Relaxed surfaces of Sc5GeTe5 (C2/m)

Miller indices refer to the conventional cell with roughly a = 13.0 Å, b = 5.8 Å, c = 8.2 Å, beta = 108.7°. A slab's termination, or an adsorbate's site, needn't be the most stable one. Unless it was free, the lattice is the bulk crystal's, which may come from another functional.

A (010) slab with H added as an adsorbate (3 Ge, 1 H, 15 Sc and 15 Te atoms), relaxed in RPBE with the first 22 atoms held:
34
Lattice="8.2823 0 0 -4.0768 12.4593 0 0 0 20.7817" pbc="T T F"
Te -2.038 6.23 5.51
Te 2.059 2.143 6.067
Te 6.298 2.195 6.102
Te -2.092 10.264 6.102
Te 2.146 10.316 6.067
Sc 0.12 4.31 6.316
Sc 4.047 4.296 6.327
Ge 2.103 6.23 6.258
Sc 4.086 8.149 6.316
Sc 0.158 8.163 6.327
Sc 0 0 6.491
Ge 0 0 9.141
Te 4.141 0 9.141
Sc 6.301 1.918 9.141
Sc 1.99 1.962 9.141
Te 4.189 4.099 9.141
Te -0.065 4.209 9.141
Sc 2.103 6.23 9.141
Te 4.27 8.25 9.141
Te 0.016 8.36 9.141
Sc -2.096 10.541 9.141
Sc 2.215 10.497 9.141
Sc 8.233 0 11.788
Sc 0.193 4.332 11.978
Sc 3.978 4.309 11.963
Ge 2.101 6.414 11.966
Sc 0.058 8.231 11.956
Sc 4.166 8.23 11.965
Te 2.061 2.071 12.172
Te 6.311 2.261 12.168
Te -2.07 10.344 12.199
Te 2.139 10.33 12.227
Te 6.235 6.23 12.771
H 2.122 4.922 12.872

A (010) slab with H added as an adsorbate (3 Ge, 1 H, 15 Sc and 15 Te atoms), relaxed in RPBE with the first 22 atoms held:
34
Lattice="8.2823 0 0 -4.0768 12.4593 0 0 0 20.7817" pbc="T T F"
Te -2.038 6.23 5.51
Te 2.059 2.143 6.067
Te 6.298 2.195 6.102
Te -2.092 10.264 6.102
Te 2.146 10.316 6.067
Sc 0.12 4.31 6.316
Sc 4.047 4.296 6.327
Ge 2.103 6.23 6.258
Sc 4.086 8.149 6.316
Sc 0.158 8.163 6.327
Sc 0 0 6.491
Ge 0 0 9.141
Te 4.141 0 9.141
Sc 6.301 1.918 9.141
Sc 1.99 1.962 9.141
Te 4.189 4.099 9.141
Te -0.065 4.209 9.141
Sc 2.103 6.23 9.141
Te 4.27 8.25 9.141
Te 0.016 8.36 9.141
Sc -2.096 10.541 9.141
Sc 2.215 10.497 9.141
H 1.628 0.685 10.539
Sc 0.253 0.243 11.777
Sc 0.14 4.405 12.005
Sc 4.118 4.399 11.977
Ge 2.14 6.315 11.984
Sc 4.118 8.208 11.974
Sc 0.213 8.255 11.961
Te 6.353 2.266 12.153
Te -2.054 10.308 12.176
Te 2.213 10.381 12.187
Te 2.136 2.421 12.601
Te -1.986 6.324 12.832

A (010) slab with H added as an adsorbate (3 Ge, 1 H, 15 Sc and 15 Te atoms), relaxed in RPBE with the first 22 atoms held:
34
Lattice="8.2823 0 0 -4.0768 12.4593 0 0 0 20.7817" pbc="T T F"
Te -2.038 6.23 5.51
Te 2.059 2.143 6.067
Te 6.298 2.195 6.102
Te -2.092 10.264 6.102
Te 2.146 10.316 6.067
Sc 0.12 4.31 6.316
Sc 4.047 4.296 6.327
Ge 2.103 6.23 6.258
Sc 4.086 8.149 6.316
Sc 0.158 8.163 6.327
Sc 0 0 6.491
Ge 0 0 9.141
Te 4.141 0 9.141
Sc 6.301 1.918 9.141
Sc 1.99 1.962 9.141
Te 4.189 4.099 9.141
Te -0.065 4.209 9.141
Sc 2.103 6.23 9.141
Te 4.27 8.25 9.141
Te 0.016 8.36 9.141
Sc -2.096 10.541 9.141
Sc 2.215 10.497 9.141
Sc 0 0 12.033
Sc 0.112 4.317 11.975
Sc 4.064 4.305 11.962
Ge 2.103 6.23 11.994
Sc 4.094 8.142 11.975
Sc 0.142 8.155 11.962
Te 6.267 2.24 12.132
Te -2.061 10.22 12.132
Te 2.076 2.187 12.184
Te 2.129 10.273 12.184
Te -2.038 6.23 12.8
H 0 0 13.857

A (010) slab with OH added as an adsorbate (3 Ge, 1 H, 1 O, 15 Sc and 15 Te atoms), relaxed in RPBE with the first 22 atoms held:
35
Lattice="8.2823 0 0 -4.0768 12.4593 0 0 0 20.7817" pbc="T T F"
Te -2.038 6.23 5.51
Te 2.059 2.143 6.067
Te 6.298 2.195 6.102
Te -2.092 10.264 6.102
Te 2.146 10.316 6.067
Sc 0.12 4.31 6.316
Sc 4.047 4.296 6.327
Ge 2.103 6.23 6.258
Sc 4.086 8.149 6.316
Sc 0.158 8.163 6.327
Sc 0 0 6.491
Ge 0 0 9.141
Te 4.141 0 9.141
Sc 6.301 1.918 9.141
Sc 1.99 1.962 9.141
Te 4.189 4.099 9.141
Te -0.065 4.209 9.141
Sc 2.103 6.23 9.141
Te 4.27 8.25 9.141
Te 0.016 8.36 9.141
Sc -2.096 10.541 9.141
Sc 2.215 10.497 9.141
Sc -0.002 0.004 11.799
Sc 0.099 4.306 11.971
Sc 4.005 4.282 11.964
Ge 2.096 6.192 11.989
Sc 4.081 8.112 11.97
Te -2.13 10.262 12.143
Te 2.192 10.342 12.13
Te 2.038 2.125 12.217
Te 6.285 2.17 12.163
Sc 0.146 8.2 12.564
Te 6.142 6.13 12.774
O 0.253 8.331 14.41
H 0.166 8.735 15.28

A (010) slab (3 Ge, 15 Sc and 15 Te atoms), relaxed in RPBE with the first 22 atoms held:
33
Lattice="8.2823 0 0 -4.0768 12.4593 0 0 0 20.7817" pbc="T T F"
Te -2.038 6.23 5.51
Te 2.059 2.143 6.067
Te 6.298 2.195 6.102
Te -2.092 10.264 6.102
Te 2.146 10.316 6.067
Sc 0.12 4.31 6.316
Sc 4.047 4.296 6.327
Ge 2.103 6.23 6.258
Sc 4.086 8.149 6.316
Sc 0.158 8.163 6.327
Sc 0 0 6.491
Ge 0 0 9.141
Te 4.141 0 9.141
Sc 6.301 1.918 9.141
Sc 1.99 1.962 9.141
Te 4.189 4.099 9.141
Te -0.065 4.209 9.141
Sc 2.103 6.23 9.141
Te 4.27 8.25 9.141
Te 0.016 8.36 9.141
Sc -2.096 10.541 9.141
Sc 2.215 10.497 9.141
Sc 0 0.001 11.791
Sc 0.119 4.313 11.968
Sc 4.047 4.296 11.956
Ge 2.102 6.231 12.022
Sc 4.087 8.149 11.967
Sc 0.158 8.164 11.956
Te 2.059 2.145 12.213
Te 6.298 2.195 12.182
Te -2.094 10.267 12.183
Te 2.147 10.316 12.212
Te 6.242 6.229 12.778

A (010) slab with C added as an adsorbate (1 C, 3 Ge, 15 Sc and 15 Te atoms), relaxed in RPBE with the first 22 atoms held:
34
Lattice="8.2823 0 0 -4.0768 12.4593 0 0 0 20.7817" pbc="T T F"
Te -2.038 6.23 5.51
Te 2.059 2.143 6.067
Te 6.298 2.195 6.102
Te -2.092 10.264 6.102
Te 2.146 10.316 6.067
Sc 0.12 4.31 6.316
Sc 4.047 4.296 6.327
Ge 2.103 6.23 6.258
Sc 4.086 8.149 6.316
Sc 0.158 8.163 6.327
Sc 0 0 6.491
Ge 0 0 9.141
Te 4.141 0 9.141
Sc 6.301 1.918 9.141
Sc 1.99 1.962 9.141
Te 4.189 4.099 9.141
Te -0.065 4.209 9.141
Sc 2.103 6.23 9.141
Te 4.27 8.25 9.141
Te 0.016 8.36 9.141
Sc -2.096 10.541 9.141
Sc 2.215 10.497 9.141
C 1.661 0.056 10.135
Sc -3.565 12.458 11.865
Sc 0.163 4.316 12.003
Sc 4.177 4.293 11.984
Ge 2.185 6.22 11.964
Sc 4.158 8.112 11.993
Sc 0.268 8.158 11.979
Te 6.414 2.171 12.105
Te 2.265 10.304 12.169
Te -1.978 10.043 12.476
Te 2.171 2.365 12.651
Te -1.956 6.185 12.843

A (010) slab with C added as an adsorbate (1 C, 3 Ge, 15 Sc and 15 Te atoms), relaxed in RPBE with the first 22 atoms held:
34
Lattice="8.2823 0 0 -4.0768 12.4593 0 0 0 20.7817" pbc="T T F"
Te -2.038 6.23 5.51
Te 2.059 2.143 6.067
Te 6.298 2.195 6.102
Te -2.092 10.264 6.102
Te 2.146 10.316 6.067
Sc 0.12 4.31 6.316
Sc 4.047 4.296 6.327
Ge 2.103 6.23 6.258
Sc 4.086 8.149 6.316
Sc 0.158 8.163 6.327
Sc 0 0 6.491
Ge 0 0 9.141
Te 4.141 0 9.141
Sc 6.301 1.918 9.141
Sc 1.99 1.962 9.141
Te 4.189 4.099 9.141
Te -0.065 4.209 9.141
Sc 2.103 6.23 9.141
Te 4.27 8.25 9.141
Te 0.016 8.36 9.141
Sc -2.096 10.541 9.141
Sc 2.215 10.497 9.141
C 2.103 6.229 11.358
Sc 8.277 0.004 11.826
Sc 3.744 4.612 11.938
Sc 0.465 7.846 11.936
Sc 0.373 4.533 11.958
Sc 3.834 7.931 11.957
Te 2.131 2.152 12.123
Te 6.45 2.271 12.078
Te -2.254 10.197 12.079
Te 2.072 10.309 12.124
Te -2.036 6.231 12.576
Ge 2.105 6.23 13.441

A (010) slab with N added as an adsorbate (3 Ge, 1 N, 15 Sc and 15 Te atoms), relaxed in RPBE with the first 22 atoms held:
34
Lattice="8.2823 0 0 -4.0768 12.4593 0 0 0 20.7817" pbc="T T F"
Te -2.038 6.23 5.51
Te 2.059 2.143 6.067
Te 6.298 2.195 6.102
Te -2.092 10.264 6.102
Te 2.146 10.316 6.067
Sc 0.12 4.31 6.316
Sc 4.047 4.296 6.327
Ge 2.103 6.23 6.258
Sc 4.086 8.149 6.316
Sc 0.158 8.163 6.327
Sc 0 0 6.491
Ge 0 0 9.141
Te 4.141 0 9.141
Sc 6.301 1.918 9.141
Sc 1.99 1.962 9.141
Te 4.189 4.099 9.141
Te -0.065 4.209 9.141
Sc 2.103 6.23 9.141
Te 4.27 8.25 9.141
Te 0.016 8.36 9.141
Sc -2.096 10.541 9.141
Sc 2.215 10.497 9.141
Sc 8.182 0.051 11.798
Te 2.135 1.84 12.047
Ge 2.087 6.554 12.041
Sc -0.02 8.273 11.97
Sc 4.226 8.257 11.98
Sc 0.377 4.271 12.123
Sc 3.848 4.335 12.141
Te 6.329 2.244 12.18
Te 2.142 10.327 12.177
Te -2.07 10.384 12.193
Te -2.03 6.251 12.797
N 2.116 4.83 12.933

A (010) slab with N added as an adsorbate (3 Ge, 1 N, 15 Sc and 15 Te atoms), relaxed in RPBE with the first 22 atoms held:
34
Lattice="8.2823 0 0 -4.0768 12.4593 0 0 0 20.7817" pbc="T T F"
Te -2.038 6.23 5.51
Te 2.059 2.143 6.067
Te 6.298 2.195 6.102
Te -2.092 10.264 6.102
Te 2.146 10.316 6.067
Sc 0.12 4.31 6.316
Sc 4.047 4.296 6.327
Ge 2.103 6.23 6.258
Sc 4.086 8.149 6.316
Sc 0.158 8.163 6.327
Sc 0 0 6.491
Ge 0 0 9.141
Te 4.141 0 9.141
Sc 6.301 1.918 9.141
Sc 1.99 1.962 9.141
Te 4.189 4.099 9.141
Te -0.065 4.209 9.141
Sc 2.103 6.23 9.141
Te 4.27 8.25 9.141
Te 0.016 8.36 9.141
Sc -2.096 10.541 9.141
Sc 2.215 10.497 9.141
N 1.527 0.222 10.23
Sc 0.457 0.05 11.885
Sc 0.17 4.338 12.02
Sc 4.167 4.302 11.998
Ge 2.189 6.236 11.971
Sc 4.157 8.125 11.987
Sc 0.282 8.171 11.972
Te 6.431 2.168 12.108
Te 2.272 10.318 12.195
Te -1.976 10.1 12.371
Te 2.151 2.399 12.775
Te -1.958 6.21 12.834

A (010) slab with N added as an adsorbate (3 Ge, 1 N, 15 Sc and 15 Te atoms), relaxed in RPBE with the first 22 atoms held:
34
Lattice="8.2823 0 0 -4.0768 12.4593 0 0 0 20.7817" pbc="T T F"
Te -2.038 6.23 5.51
Te 2.059 2.143 6.067
Te 6.298 2.195 6.102
Te -2.092 10.264 6.102
Te 2.146 10.316 6.067
Sc 0.12 4.31 6.316
Sc 4.047 4.296 6.327
Ge 2.103 6.23 6.258
Sc 4.086 8.149 6.316
Sc 0.158 8.163 6.327
Sc 0 0 6.491
Ge 0 0 9.141
Te 4.141 0 9.141
Sc 6.301 1.918 9.141
Sc 1.99 1.962 9.141
Te 4.189 4.099 9.141
Te -0.065 4.209 9.141
Sc 2.103 6.23 9.141
Te 4.27 8.25 9.141
Te 0.016 8.36 9.141
Sc -2.096 10.541 9.141
Sc 2.215 10.497 9.141
N 2.766 6.241 11.123
Sc 8.133 0.021 11.791
Sc -0.207 4.209 12.017
Sc 3.609 4.595 11.954
Sc 3.679 7.91 11.963
Sc -0.212 8.268 12.009
Te 6.097 2.11 12.149
Te 1.958 10.295 12.146
Te 1.889 2.162 12.174
Te -2.347 10.228 12.164
Ge 1.543 6.257 12.795
Te 5.977 6.196 12.93
